Relaxed point defects in PAs3B4 (Pmc21)

Each is one defect in a periodic cell, named by the atoms that it adds and removes. Nearby atoms may have rearranged, and its site needn't be the most stable one. Unless it was free, the lattice is the bulk crystal's, which may come from another functional.

One interstitial P atom (As48B64P17, charge +1), loosely relaxed in r2SCAN:
129
Lattice="-6.6573 0 10.9515 -6.6573 0 -10.9515 -6.6573 -11.5275 0" pbc="T T T"
B -6.666 -1.933 -8.967
B -11.58 -10.615 -8.871
B -9.972 -7.608 -8.851
B -8.388 -4.827 -8.879
As -13.332 -11.526 -8.219
As -11.603 -8.676 -8.164
P -9.991 -5.754 -8.217
As -8.334 -2.877 -8.212
B -9.993 -5.77 -6.252
B -13.329 -11.457 -6.154
B -8.269 -2.901 -6.15
B -11.706 -8.676 -6.118
P -13.32 -9.609 -5.481
As -9.987 -9.636 -5.471
As -11.65 -6.714 -5.478
As -8.328 -6.71 -5.475
As -9.992 -3.858 -5.477
P -6.664 -3.833 -5.492
As -8.33 -0.95 -5.485
As -5.008 -0.946 -5.501
B -13.323 -9.595 -3.489
B -13.317 -3.83 -3.479
B -6.661 -3.814 -3.502
B -16.653 -9.681 -3.363
B -10.002 -9.692 -3.39
B -15.044 -6.692 -3.398
B -11.586 -6.696 -3.399
B -8.388 -6.694 -3.385
B -9.987 -3.918 -3.383
B -11.591 -0.935 -3.395
B -8.39 -0.928 -3.411
B -4.946 -0.922 -3.433
As -4.994 -2.856 -2.754
P -3.352 -0.013 -2.751
As -13.325 -11.523 -2.735
As -8.347 -8.661 -2.749
As -14.984 -8.644 -2.735
As -11.656 -8.646 -2.732
As -13.314 -5.763 -2.729
P -9.987 -5.763 -2.731
As -6.654 -5.739 -2.745
As -11.648 -2.885 -2.729
As -8.33 -2.877 -2.737
P -9.988 -0.007 -2.737
B -9.973 -5.759 -0.775
B -9.961 -0.022 -0.789
B -3.403 -0.049 -0.804
B -8.444 -8.775 -0.722
B -14.894 -8.629 -0.68
B -11.725 -8.628 -0.668
B -13.302 -5.836 -0.665
B -6.609 -5.576 -0.715
B -11.706 -2.869 -0.668
B -8.264 -2.842 -0.672
B -5.037 -2.743 -0.699
B -6.677 -0.054 -0.667
As -18.268 -10.661 -0.001
As -8.441 -10.716 -0.029
As -14.985 -10.573 -0.004
As -11.67 -10.583 -0.004
As -16.582 -7.656 0.008
P -13.313 -7.686 -0.002
As -10.015 -7.672 0.009
As -14.958 -4.806 -0.005
As -11.641 -4.819 -0.003
As -8.333 -4.777 0.004
As -4.916 -4.614 -0.032
P -13.315 -1.942 -0.009
As -9.981 -1.912 0
P -6.665 -1.895 -0.008
As -3.334 -1.894 -0.004
P -6.869 -8.709 0.285
P -5.864 -6.935 0.326
B -13.318 -7.693 1.993
B -6.665 -1.922 1.99
B -15.049 -10.593 2.076
B -11.598 -10.595 2.079
B -8.424 -10.614 2.069
B -6.627 -7.75 2.066
B -10.005 -7.599 2.097
B -11.594 -4.828 2.076
B -8.406 -4.816 2.077
B -4.927 -4.791 2.065
B -9.989 -1.847 2.091
B -3.34 -1.84 2.093
As -13.319 -5.762 2.748
P -10 -5.756 2.746
As -11.654 -2.878 2.739
P -9.982 -0.009 2.746
As -13.324 -11.523 2.752
As -8.384 -8.66 2.776
As -14.975 -8.647 2.757
As -11.659 -8.646 2.752
As -6.677 -5.71 2.763
As -8.331 -2.87 2.75
As -4.998 -2.856 2.762
P -3.352 -0.005 2.757
B -9.994 -5.772 4.706
B -9.992 -0.017 4.701
B -3.343 -0.014 4.714
B -13.324 -11.458 4.818
B -14.922 -8.667 4.821
B -11.719 -8.666 4.818
B -8.272 -8.669 4.835
B -13.321 -5.692 4.815
B -6.661 -5.691 4.831
B -11.719 -2.9 4.798
B -8.265 -2.902 4.811
B -5.061 -2.897 4.82
P -13.321 -9.605 5.479
As -10 -9.628 5.49
As -11.658 -6.712 5.477
As -8.331 -6.709 5.476
As -9.994 -3.855 5.471
P -6.663 -3.834 5.478
As -8.33 -0.951 5.474
As -5.004 -0.948 5.482
B -13.327 -9.603 7.476
B -8.399 -0.935 7.548
B -11.587 -6.685 7.561
B -9.992 -3.908 7.563
As -11.669 -8.637 8.226
P -9.983 -5.752 8.214
As -8.331 -2.882 8.217
As -6.667 -0.011 8.219
B -9.968 -5.715 10.169
B -11.643 -8.691 10.289
B -8.265 -2.858 10.278
B -6.674 -0.099 10.278

One interstitial P atom (As48B64P17, charge +3), loosely relaxed in r2SCAN:
129
Lattice="-6.6573 0 10.9515 -6.6573 0 -10.9515 -6.6573 -11.5275 0" pbc="T T T"
B -6.692 -1.966 -8.972
B -11.55 -10.564 -8.876
B -9.976 -7.612 -8.857
B -8.382 -4.844 -8.878
As -11.653 -8.594 -8.167
P -9.989 -5.764 -8.195
As -8.366 -2.909 -8.165
As -13.465 -11.455 -8.098
B -9.984 -5.782 -6.238
B -13.32 -11.457 -6.062
B -11.712 -8.67 -6.113
B -8.259 -2.91 -6.112
As -9.979 -9.61 -5.451
As -11.649 -6.709 -5.463
As -8.322 -6.715 -5.465
As -9.992 -3.871 -5.462
P -6.667 -3.858 -5.454
As -4.988 -0.951 -5.46
P -13.32 -9.589 -5.449
As -8.341 -0.96 -5.45
B -13.314 -9.591 -3.46
B -13.318 -3.838 -3.473
B -6.651 -3.838 -3.467
B -16.639 -9.675 -3.376
B -9.985 -9.678 -3.361
B -15.043 -6.695 -3.39
B -11.585 -6.697 -3.386
B -8.383 -6.695 -3.39
B -9.982 -3.924 -3.37
B -11.582 -0.931 -3.383
B -8.379 -0.934 -3.378
B -4.927 -0.933 -3.38
P -16.636 -11.521 -2.738
As -13.312 -11.524 -2.718
P -9.987 -11.525 -2.723
As -14.983 -8.642 -2.72
As -11.647 -8.643 -2.716
As -8.324 -8.642 -2.723
As -13.315 -5.768 -2.724
P -9.984 -5.768 -2.727
As -6.657 -5.767 -2.72
As -11.646 -2.888 -2.735
As -8.318 -2.889 -2.734
As -4.989 -2.885 -2.718
B -16.618 -11.496 -0.78
B -9.995 -11.515 -0.767
B -9.98 -5.757 -0.77
B -14.916 -8.615 -0.661
B -11.711 -8.621 -0.657
B -8.262 -8.612 -0.664
B -13.321 -5.837 -0.662
B -6.653 -5.826 -0.657
B -11.72 -2.887 -0.666
B -8.203 -2.891 -0.677
B -5.049 -2.863 -0.656
B -6.648 -0.069 -0.657
As -18.307 -10.508 -0.08
P -13.369 -1.953 -0.064
As -9.931 -1.931 -0.075
As -14.957 -10.563 -0.003
As -11.651 -10.572 0.003
As -8.343 -10.56 -0.01
As -16.637 -7.656 0.004
P -13.314 -7.686 0
As -9.987 -7.667 0.004
P -6.665 -7.673 -0.002
As -14.984 -4.822 -0.003
As -11.651 -4.838 -0.012
As -8.316 -4.825 0
As -4.992 -4.814 0.005
P -6.642 -1.92 0.002
As -3.337 -1.898 0.003
P -11.659 -0.954 1.561
B -13.308 -7.697 1.99
B -6.668 -7.697 1.99
B -6.65 -1.926 1.993
B -14.976 -10.557 2.066
B -11.588 -10.586 2.078
B -8.459 -10.552 2.05
B -9.995 -7.616 2.093
B -11.578 -4.914 2.051
B -8.388 -4.849 2.075
B -4.926 -4.834 2.083
B -9.938 -1.842 2.105
B -3.335 -1.839 2.093
P -16.509 -11.46 2.823
As -14.969 -8.624 2.764
As -11.65 -8.644 2.759
As -8.337 -8.623 2.762
As -13.325 -5.781 2.763
P -9.973 -5.789 2.757
As -6.649 -5.763 2.764
As -11.655 -3.042 2.846
As -8.287 -2.915 2.78
As -4.988 -2.889 2.761
As -6.632 -0.004 2.767
P -3.355 -0.003 2.761
B -9.987 -5.785 4.714
B -3.334 -0.011 4.72
B -13.31 -11.459 4.83
B -14.911 -8.666 4.824
B -11.712 -8.668 4.82
B -8.265 -8.668 4.824
B -13.314 -5.703 4.825
B -6.658 -5.701 4.825
B -8.258 -2.909 4.837
B -5.053 -2.907 4.823
B -9.974 -0.007 4.758
B -11.712 -2.914 4.883
P -13.312 -9.605 5.483
As -9.989 -9.625 5.485
As -11.651 -6.717 5.482
As -8.322 -6.715 5.486
As -9.973 -3.879 5.499
P -6.652 -3.849 5.486
As -8.305 -0.956 5.497
As -4.993 -0.955 5.489
B -13.315 -9.589 7.477
B -11.586 -6.686 7.557
B -9.991 -3.924 7.586
B -8.391 -0.934 7.571
As -13.316 -11.523 8.218
As -11.645 -8.635 8.211
P -9.986 -5.769 8.228
As -8.332 -2.89 8.215
B -9.99 -5.749 10.186
B -11.712 -8.553 10.268
B -8.303 -2.885 10.27
B -6.686 -0.058 10.29

One interstitial P atom (As48B64P17, charge -1), loosely relaxed in r2SCAN:
129
Lattice="-6.6573 0 10.9515 -6.6573 0 -10.9515 -6.6573 -11.5275 0" pbc="T T T"
B -6.658 -1.916 -8.974
B -11.592 -10.559 -8.898
B -9.997 -7.609 -8.896
B -8.386 -4.822 -8.894
As -13.323 -11.507 -8.23
As -11.67 -8.632 -8.162
P -9.994 -5.763 -8.246
As -8.33 -2.872 -8.228
B -9.986 -5.777 -6.273
B -13.317 -11.451 -6.159
B -8.261 -2.896 -6.168
B -11.694 -8.671 -6.112
P -13.313 -9.608 -5.466
As -9.974 -9.62 -5.452
As -11.646 -6.709 -5.478
As -8.32 -6.711 -5.485
As -9.981 -3.863 -5.488
P -6.65 -3.818 -5.523
As -8.32 -0.949 -5.491
As -4.993 -0.936 -5.503
B -13.284 -9.597 -3.484
B -13.301 -3.821 -3.482
B -6.638 -3.792 -3.549
B -16.607 -9.712 -3.404
B -9.947 -9.669 -3.36
B -15.02 -6.687 -3.395
B -11.564 -6.689 -3.398
B -8.362 -6.684 -3.394
B -9.97 -3.915 -3.387
B -11.578 -0.926 -3.393
B -8.379 -0.928 -3.408
B -4.919 -0.913 -3.43
As -6.625 -5.705 -2.816
As -4.974 -2.854 -2.757
As -13.306 -11.524 -2.733
P -9.984 -11.525 -2.738
As -14.945 -8.651 -2.739
As -11.621 -8.64 -2.72
As -8.288 -8.628 -2.669
As -13.291 -5.756 -2.726
P -9.965 -5.76 -2.73
As -11.632 -2.875 -2.731
As -8.306 -2.878 -2.747
P -9.974 -0.004 -2.725
B -16.644 -11.505 -0.774
B -9.957 -5.755 -0.769
B -6.555 -5.636 -0.814
B -3.38 -0.044 -0.79
B -14.792 -8.625 -0.683
B -11.703 -8.615 -0.656
B -13.272 -5.822 -0.663
B -8.244 -2.864 -0.675
B -11.692 -2.841 -0.669
B -5.016 -2.782 -0.695
B -6.665 -0.064 -0.665
B -8.464 -8.725 -0.606
P -5.739 -7.158 -0.087
As -8.434 -10.668 -0.011
As -14.969 -10.564 -0.013
As -11.661 -10.58 -0.006
As -18.303 -10.481 -0.036
P -13.263 -7.684 -0.008
As -10.04 -7.66 0.032
As -16.435 -7.648 -0.04
As -14.928 -4.776 -0.018
As -11.616 -4.794 -0.008
As -8.272 -4.827 -0.025
As -4.923 -4.684 -0.042
P -13.292 -1.886 -0.015
As -9.965 -1.885 -0.011
P -6.643 -1.912 -0.016
As -3.329 -1.897 -0.012
P -7.023 -8.525 0.581
B -13.325 -7.694 1.989
B -4.95 -4.843 2.036
B -6.657 -1.93 1.983
B -15.043 -10.587 2.067
B -11.597 -10.6 2.077
B -8.435 -10.618 2.092
B -10.028 -7.607 2.129
B -11.582 -4.82 2.071
B -8.382 -4.832 2.056
B -3.351 -1.859 2.082
B -9.981 -1.829 2.08
B -6.839 -7.78 2.296
P -16.65 -11.507 2.728
As -14.997 -8.641 2.746
As -13.317 -5.757 2.732
P -9.986 -5.752 2.736
As -11.643 -2.864 2.723
As -8.326 -2.879 2.73
As -5.004 -2.897 2.743
As -6.665 0.001 2.746
As -11.676 -8.65 2.759
As -6.685 -5.779 2.752
P -3.357 -0.028 2.751
As -8.463 -8.702 2.932
B -16.641 -11.525 4.692
B -9.974 -5.762 4.69
B -3.342 -0.032 4.704
B -13.316 -11.453 4.816
B -14.915 -8.665 4.812
B -11.713 -8.672 4.821
B -13.312 -5.686 4.795
B -6.66 -5.688 4.816
B -11.704 -2.887 4.779
B -8.254 -2.898 4.797
B -5.058 -2.907 4.809
B -8.32 -8.705 4.927
As -11.637 -6.7 5.441
As -10.004 -9.667 5.512
P -13.319 -9.596 5.486
As -8.325 -6.715 5.485
As -9.981 -3.847 5.46
P -6.658 -3.84 5.477
As -5.001 -0.957 5.479
As -8.325 -0.944 5.465
B -13.285 -9.578 7.489
B -11.548 -6.67 7.505
B -8.377 -0.916 7.545
B -9.967 -3.896 7.554
As -11.56 -8.637 8.125
As -13.306 -11.512 8.226
P -9.955 -5.74 8.204
As -8.308 -2.863 8.215
B -11.373 -8.564 10.089
B -9.917 -5.704 10.158
B -8.235 -2.825 10.277
B -6.664 -0.025 10.286

One interstitial P atom (As48B64P17, charge -3), loosely relaxed in r2SCAN:
129
Lattice="-6.6573 0 10.9515 -6.6573 0 -10.9515 -6.6573 -11.5275 0" pbc="T T T"
P -5.921 -0.473 -9.184
B -10.012 -7.607 -8.862
B -8.402 -4.834 -8.883
As -11.652 -8.687 -8.216
P -9.974 -5.777 -8.225
As -8.286 -2.86 -8.226
As -7.419 -0.106 -7.753
B -9.977 -5.77 -6.266
B -11.713 -8.662 -6.141
B -8.248 -2.887 -6.147
B -13.375 -11.354 -5.925
As -9.982 -9.621 -5.485
As -11.636 -6.708 -5.489
As -8.313 -6.712 -5.496
As -9.965 -3.86 -5.5
P -6.656 -3.834 -5.489
As -5.016 -0.917 -5.527
P -13.316 -9.534 -5.401
As -8.361 -0.952 -5.381
B -13.302 -3.831 -3.509
B -6.655 -3.823 -3.493
B -16.635 -9.675 -3.385
B -9.972 -9.68 -3.387
B -13.311 -9.546 -3.434
B -15.037 -6.679 -3.395
B -11.573 -6.692 -3.404
B -8.377 -6.702 -3.412
B -9.97 -3.926 -3.414
B -11.604 -0.917 -3.411
B -4.916 -0.916 -3.425
B -8.413 -0.944 -3.347
As -11.622 -2.884 -2.778
As -4.982 -2.87 -2.751
As -13.314 -11.517 -2.734
As -8.299 -8.66 -2.742
As -14.987 -8.625 -2.708
As -11.627 -8.636 -2.71
As -13.304 -5.755 -2.732
P -9.971 -5.765 -2.747
As -6.651 -5.757 -2.74
As -8.327 -2.89 -2.713
P -9.991 0 -2.737
P -3.304 0.001 -2.742
B -16.618 -11.493 -0.808
B -9.939 -11.517 -0.77
B -9.971 -5.775 -0.786
B -8.224 -8.655 -0.666
B -14.915 -8.615 -0.653
B -11.692 -8.625 -0.652
B -13.303 -5.837 -0.664
B -6.652 -5.831 -0.669
B -11.683 -2.912 -0.739
B -8.276 -2.855 -0.657
B -5.046 -2.854 -0.68
B -6.636 -0.065 -0.674
As -18.194 -10.46 -0.078
P -13.316 -2.124 -0.079
As -14.96 -10.581 -0.007
As -11.629 -10.588 -0.004
P -13.31 -7.684 -0.003
As -9.955 -7.682 0
P -6.64 -7.686 -0.018
As -16.641 -7.643 -0.004
As -14.985 -4.827 -0.013
As -11.625 -4.837 -0.01
As -8.32 -4.813 -0.007
As -4.982 -4.811 -0.017
As -10.024 -1.877 -0.004
P -6.656 -1.922 -0.017
As -3.304 -1.907 -0.02
B -13.204 -0.161 -0.001
As -8.285 -10.592 0.09
B -13.213 -2.372 1.797
B -17.993 -10.532 1.962
B -13.329 -7.685 1.987
B -6.65 -7.714 1.982
B -6.643 -1.937 1.976
B -14.987 -10.603 2.069
B -11.655 -10.592 2.072
B -8.621 -10.439 2.125
B -9.985 -7.594 2.091
B -11.541 -4.916 2.067
B -8.375 -4.85 2.066
B -4.914 -4.836 2.066
B -9.987 -1.84 2.079
B -3.309 -1.814 2.075
P -16.545 -11.505 2.72
P -10.098 -11.486 2.745
As -14.989 -8.645 2.722
As -11.658 -8.636 2.724
As -13.317 -5.764 2.726
P -9.97 -5.791 2.731
As -6.638 -5.778 2.733
As -11.586 -3.017 2.726
As -8.315 -2.89 2.721
As -4.963 -2.879 2.723
As -6.661 -0.007 2.735
As -8.352 -8.582 2.766
B -16.638 -11.522 4.67
B -9.983 -5.763 4.687
B -3.364 -0.004 4.718
B -13.324 -11.454 4.793
B -14.918 -8.66 4.784
B -11.714 -8.653 4.784
B -8.265 -8.63 4.833
B -13.314 -5.685 4.793
B -6.649 -5.694 4.802
B -11.725 -2.899 4.786
B -8.253 -2.903 4.785
B -5.043 -2.896 4.79
P -13.315 -9.592 5.436
As -11.648 -6.699 5.447
P -6.648 -3.839 5.45
As -9.992 -9.612 5.476
As -8.326 -6.689 5.483
As -9.991 -3.848 5.455
As -8.33 -0.947 5.454
As -5.011 -0.943 5.477
B -13.305 -9.601 7.406
B -11.574 -6.678 7.52
B -9.98 -3.915 7.538
B -8.359 -0.914 7.517
As -13.318 -11.49 8.245
As -11.649 -8.622 8.177
P -9.983 -5.75 8.207
As -8.326 -2.878 8.172
B -11.678 -8.555 10.226
B -9.974 -5.754 10.167
B -8.273 -2.921 10.215

One interstitial P atom (As48B64P17, charge +2, atomic moments summing to 0.6 μB), loosely relaxed in r2SCAN:
129
Lattice="-6.6573 0 10.9515 -6.6573 0 -10.9515 -6.6573 -11.5275 0" pbc="T T T"
B -6.733 -2.018 -9.055
B -11.525 -10.54 -8.872
B -9.97 -7.6 -8.856
B -8.381 -4.838 -8.88
As -11.645 -8.584 -8.173
P -9.983 -5.759 -8.199
As -8.356 -2.903 -8.165
As -13.44 -11.378 -8.086
B -9.982 -5.777 -6.24
B -13.321 -11.448 -6.061
B -11.708 -8.663 -6.116
B -8.256 -2.905 -6.111
As -11.648 -6.707 -5.463
As -8.321 -6.713 -5.465
As -9.989 -3.867 -5.462
P -6.666 -3.855 -5.452
As -4.979 -0.945 -5.482
P -13.316 -9.582 -5.444
As -9.977 -9.607 -5.45
As -8.337 -0.955 -5.449
B -13.313 -9.588 -3.457
B -13.318 -3.838 -3.479
B -6.657 -3.838 -3.466
B -16.641 -9.678 -3.372
B -9.985 -9.677 -3.363
B -15.044 -6.696 -3.391
B -11.584 -6.695 -3.386
B -8.384 -6.695 -3.39
B -9.983 -3.922 -3.37
B -11.583 -0.934 -3.379
B -8.384 -0.932 -3.376
B -4.926 -0.933 -3.395
P -16.641 -11.523 -2.723
As -13.311 -11.525 -2.72
P -9.986 -11.526 -2.729
As -14.984 -8.643 -2.719
As -11.645 -8.642 -2.713
As -8.323 -8.643 -2.722
As -13.316 -5.767 -2.725
P -9.984 -5.767 -2.726
As -6.658 -5.767 -2.719
As -11.648 -2.891 -2.729
As -8.322 -2.887 -2.727
As -4.99 -2.884 -2.725
B -16.631 -11.504 -0.76
B -9.996 -11.517 -0.771
B -9.981 -5.757 -0.769
B -14.916 -8.617 -0.66
B -11.712 -8.621 -0.655
B -8.26 -8.616 -0.662
B -13.322 -5.839 -0.662
B -6.656 -5.829 -0.656
B -11.725 -2.885 -0.664
B -8.229 -2.879 -0.67
B -5.056 -2.862 -0.661
B -6.652 -0.068 -0.657
P -13.394 -1.975 -0.087
As -14.961 -10.564 0.004
As -11.651 -10.575 0.002
As -8.34 -10.567 -0.01
As -18.31 -10.529 -0.045
As -16.641 -7.662 0.003
P -13.316 -7.686 0.003
As -9.985 -7.667 0.004
P -6.661 -7.677 -0.001
As -14.989 -4.822 -0.009
As -11.653 -4.839 -0.012
As -8.319 -4.82 0
As -4.994 -4.814 0.002
As -9.954 -1.922 -0.041
P -6.65 -1.921 -0.001
As -3.337 -1.904 -0.006
P -11.747 -1.017 1.743
B -13.307 -7.694 1.995
B -6.663 -7.689 1.992
B -6.643 -1.924 1.992
B -11.582 -10.589 2.079
B -8.46 -10.554 2.053
B -14.957 -10.541 2.08
B -9.988 -7.619 2.093
B -11.584 -4.939 2.051
B -8.386 -4.846 2.075
B -4.925 -4.831 2.081
B -9.924 -1.816 2.118
B -3.329 -1.84 2.089
P -16.491 -11.436 2.811
As -14.961 -8.616 2.761
As -11.645 -8.645 2.756
As -8.331 -8.622 2.761
As -13.326 -5.785 2.759
P -9.969 -5.794 2.752
As -6.652 -5.76 2.759
As -8.286 -2.909 2.771
As -4.984 -2.885 2.756
As -6.623 -0.001 2.763
P -3.349 -0.002 2.756
As -11.612 -3.083 2.851
B -16.614 -11.518 4.742
B -9.987 -5.787 4.709
B -3.331 -0.011 4.717
B -13.303 -11.458 4.826
B -14.909 -8.661 4.822
B -11.71 -8.668 4.819
B -8.262 -8.666 4.825
B -13.315 -5.701 4.823
B -6.657 -5.699 4.822
B -8.255 -2.907 4.829
B -5.051 -2.904 4.82
B -11.718 -2.918 4.874
P -13.311 -9.604 5.483
As -9.986 -9.625 5.486
As -11.651 -6.717 5.48
As -8.321 -6.714 5.485
As -9.975 -3.88 5.49
P -6.651 -3.847 5.481
As -8.303 -0.951 5.491
As -4.99 -0.953 5.491
B -13.316 -9.592 7.476
B -11.588 -6.692 7.556
B -9.996 -3.93 7.57
B -8.388 -0.935 7.563
As -13.317 -11.525 8.226
As -11.647 -8.639 8.217
P -9.989 -5.77 8.224
As -8.344 -2.896 8.194
B -9.992 -5.755 10.183
B -8.312 -2.893 10.234
B -11.714 -8.581 10.274
B -6.681 -0.07 10.296

One interstitial P atom (As48B64P17, charge -2, atomic moments summing to 0.4 μB), loosely relaxed in r2SCAN:
129
Lattice="-6.6573 0 10.9515 -6.6573 0 -10.9515 -6.6573 -11.5275 0" pbc="T T T"
P -5.962 -0.408 -9.179
B -10.009 -7.616 -8.862
B -8.397 -4.833 -8.883
As -11.653 -8.692 -8.209
P -9.974 -5.777 -8.224
As -8.282 -2.855 -8.22
As -7.466 -0.093 -7.748
B -9.979 -5.775 -6.265
B -11.714 -8.667 -6.138
B -8.251 -2.889 -6.143
B -13.38 -11.364 -5.932
As -9.983 -9.623 -5.485
As -11.639 -6.712 -5.488
As -8.315 -6.714 -5.495
As -9.969 -3.862 -5.498
P -6.658 -3.834 -5.489
As -5.018 -0.92 -5.527
P -13.32 -9.536 -5.404
As -8.37 -0.958 -5.374
B -13.304 -3.833 -3.508
B -6.653 -3.824 -3.492
B -16.637 -9.676 -3.387
B -9.973 -9.682 -3.388
B -13.313 -9.552 -3.435
B -15.039 -6.681 -3.395
B -11.575 -6.696 -3.404
B -8.376 -6.703 -3.412
B -9.972 -3.927 -3.41
B -11.608 -0.919 -3.407
B -4.92 -0.919 -3.425
B -8.415 -0.948 -3.342
As -11.626 -2.886 -2.776
As -4.981 -2.872 -2.751
As -13.317 -11.522 -2.734
As -8.302 -8.659 -2.743
As -14.988 -8.628 -2.712
As -11.628 -8.64 -2.713
As -13.304 -5.758 -2.734
P -9.971 -5.767 -2.748
As -6.65 -5.759 -2.741
As -8.326 -2.894 -2.715
P -9.992 -0.002 -2.739
P -3.308 -0.001 -2.744
B -16.609 -11.501 -0.811
B -9.943 -11.515 -0.773
B -9.966 -5.773 -0.788
B -14.913 -8.617 -0.657
B -11.692 -8.626 -0.656
B -8.231 -8.648 -0.67
B -13.301 -5.836 -0.668
B -6.648 -5.832 -0.671
B -11.68 -2.909 -0.734
B -8.264 -2.862 -0.66
B -5.041 -2.855 -0.682
B -6.632 -0.068 -0.676
As -18.182 -10.463 -0.09
P -13.311 -2.103 -0.083
As -14.95 -10.583 -0.012
As -11.631 -10.588 -0.006
P -13.306 -7.685 -0.005
As -9.958 -7.678 -0.002
P -6.641 -7.689 -0.02
As -16.637 -7.645 -0.007
As -14.981 -4.827 -0.014
As -11.619 -4.839 -0.015
As -8.313 -4.818 -0.009
As -4.981 -4.811 -0.017
As -10.003 -1.89 -0.009
P -6.648 -1.924 -0.017
As -3.304 -1.906 -0.021
B -13.219 -0.132 -0.023
As -8.305 -10.576 0.087
B -13.182 -2.307 1.823
B -17.984 -10.551 1.965
B -13.324 -7.684 1.987
B -6.65 -7.719 1.979
B -6.635 -1.939 1.977
B -14.982 -10.606 2.067
B -11.665 -10.589 2.07
B -8.647 -10.423 2.12
B -9.99 -7.588 2.089
B -11.538 -4.905 2.066
B -8.368 -4.856 2.065
B -4.912 -4.836 2.065
B -9.956 -1.857 2.083
B -3.308 -1.813 2.074
P -16.535 -11.52 2.725
P -10.115 -11.483 2.744
As -14.986 -8.649 2.724
As -11.659 -8.634 2.727
As -13.314 -5.76 2.729
P -9.969 -5.786 2.73
As -6.634 -5.782 2.735
As -11.567 -3.006 2.734
As -8.297 -2.901 2.723
As -4.957 -2.88 2.725
As -6.662 -0.009 2.736
As -8.359 -8.572 2.766
B -9.985 -5.764 4.687
B -9.981 -0.001 4.674
B -3.37 -0.005 4.719
B -13.327 -11.457 4.793
B -14.918 -8.663 4.785
B -11.715 -8.654 4.786
B -8.268 -8.631 4.831
B -13.314 -5.686 4.795
B -6.65 -5.698 4.802
B -11.718 -2.901 4.789
B -8.25 -2.905 4.786
B -5.043 -2.898 4.791
P -13.316 -9.595 5.437
As -11.649 -6.7 5.447
P -6.646 -3.842 5.45
As -9.994 -9.613 5.474
As -8.327 -6.689 5.482
As -9.988 -3.849 5.457
As -8.33 -0.95 5.456
As -5.016 -0.946 5.479
B -13.306 -9.601 7.41
B -11.576 -6.68 7.52
B -9.98 -3.914 7.541
B -8.364 -0.919 7.52
As -13.323 -11.494 8.247
As -11.649 -8.623 8.173
P -9.983 -5.752 8.207
As -8.326 -2.88 8.173
B -11.679 -8.556 10.22
B -9.973 -5.751 10.167
B -8.271 -2.915 10.217

One interstitial As atom (As49B64P16, charge +1), loosely relaxed in r2SCAN:
129
Lattice="-6.6573 0 10.9515 -6.6573 0 -10.9515 -6.6573 -11.5275 0" pbc="T T T"
B -6.669 -1.937 -8.97
B -11.581 -10.625 -8.869
B -9.974 -7.613 -8.851
B -8.39 -4.827 -8.881
As -11.604 -8.69 -8.152
P -9.995 -5.754 -8.223
As -8.339 -2.878 -8.216
As -6.678 -0.003 -8.22
B -9.996 -5.77 -6.256
B -13.331 -11.457 -6.157
B -8.272 -2.899 -6.156
B -11.702 -8.68 -6.11
P -13.321 -9.611 -5.479
As -9.984 -9.635 -5.464
As -11.65 -6.715 -5.477
As -8.33 -6.709 -5.478
As -9.993 -3.858 -5.48
P -6.665 -3.827 -5.501
As -8.331 -0.949 -5.487
As -5.009 -0.943 -5.505
B -13.32 -9.595 -3.49
B -13.318 -3.829 -3.479
B -6.663 -3.803 -3.518
B -16.654 -9.683 -3.365
B -9.994 -9.687 -3.383
B -15.045 -6.691 -3.397
B -11.585 -6.695 -3.398
B -8.388 -6.689 -3.388
B -9.988 -3.917 -3.385
B -11.592 -0.935 -3.396
B -8.392 -0.926 -3.414
B -4.945 -0.914 -3.439
As -6.657 -5.721 -2.764
As -4.995 -2.847 -2.764
P -3.351 -0.009 -2.753
As -13.326 -11.521 -2.737
As -8.337 -8.654 -2.739
As -14.982 -8.645 -2.739
As -11.652 -8.645 -2.731
As -13.314 -5.762 -2.729
P -9.987 -5.761 -2.732
As -11.648 -2.884 -2.731
As -8.332 -2.873 -2.74
P -9.989 -0.007 -2.738
B -9.971 -5.758 -0.776
B -6.621 -5.51 -0.757
B -9.959 -0.027 -0.791
B -3.405 -0.043 -0.808
B -8.426 -8.769 -0.709
B -14.882 -8.634 -0.687
B -11.719 -8.625 -0.667
B -13.301 -5.836 -0.666
B -11.706 -2.871 -0.67
B -8.269 -2.834 -0.674
B -5.035 -2.711 -0.712
B -6.679 -0.049 -0.669
As -18.265 -10.68 0
As -8.444 -10.718 -0.031
As -14.986 -10.574 -0.004
As -11.671 -10.58 -0.004
As -16.565 -7.667 0.004
P -13.308 -7.686 -0.002
As -10.007 -7.671 0.011
As -14.956 -4.804 -0.006
As -11.64 -4.82 -0.004
As -8.338 -4.765 -0.001
As -4.912 -4.57 -0.049
P -13.317 -1.946 -0.011
As -9.982 -1.911 -0.002
P -6.669 -1.887 -0.01
As -3.332 -1.882 -0.006
P -6.862 -8.765 0.324
As -5.798 -6.901 0.353
B -13.32 -7.694 1.993
B -6.667 -1.921 1.989
B -15.05 -10.594 2.076
B -11.601 -10.596 2.078
B -8.43 -10.621 2.069
B -6.661 -7.792 2.12
B -10.01 -7.6 2.099
B -11.596 -4.829 2.074
B -8.407 -4.819 2.075
B -4.933 -4.787 2.06
B -9.988 -1.849 2.089
B -3.345 -1.84 2.091
As -13.321 -5.763 2.748
P -10.003 -5.756 2.745
As -11.655 -2.879 2.735
As -8.331 -2.874 2.748
P -9.981 -0.013 2.747
As -13.326 -11.524 2.751
As -8.405 -8.674 2.796
As -14.977 -8.649 2.759
As -11.664 -8.646 2.753
As -6.686 -5.72 2.774
As -5.002 -2.855 2.761
P -3.357 -0.009 2.757
B -9.995 -5.771 4.705
B -9.991 -0.015 4.701
B -3.345 -0.015 4.714
B -13.326 -11.458 4.818
B -14.922 -8.667 4.822
B -11.721 -8.666 4.819
B -8.28 -8.673 4.846
B -13.322 -5.69 4.814
B -6.663 -5.69 4.838
B -11.719 -2.897 4.793
B -8.265 -2.903 4.81
B -5.063 -2.897 4.82
P -13.322 -9.606 5.479
As -10.004 -9.631 5.495
As -11.659 -6.711 5.476
As -8.334 -6.709 5.478
As -9.995 -3.854 5.468
P -6.663 -3.834 5.48
As -8.331 -0.952 5.473
As -5.006 -0.948 5.481
B -13.327 -9.603 7.475
B -8.399 -0.934 7.548
B -11.589 -6.683 7.563
B -9.993 -3.905 7.56
As -11.668 -8.642 8.222
P -9.984 -5.749 8.212
As -8.332 -2.881 8.216
As -6.668 -0.012 8.219
B -9.964 -5.709 10.165
B -11.63 -8.734 10.275
B -8.267 -2.858 10.276
B -6.676 -0.106 10.277
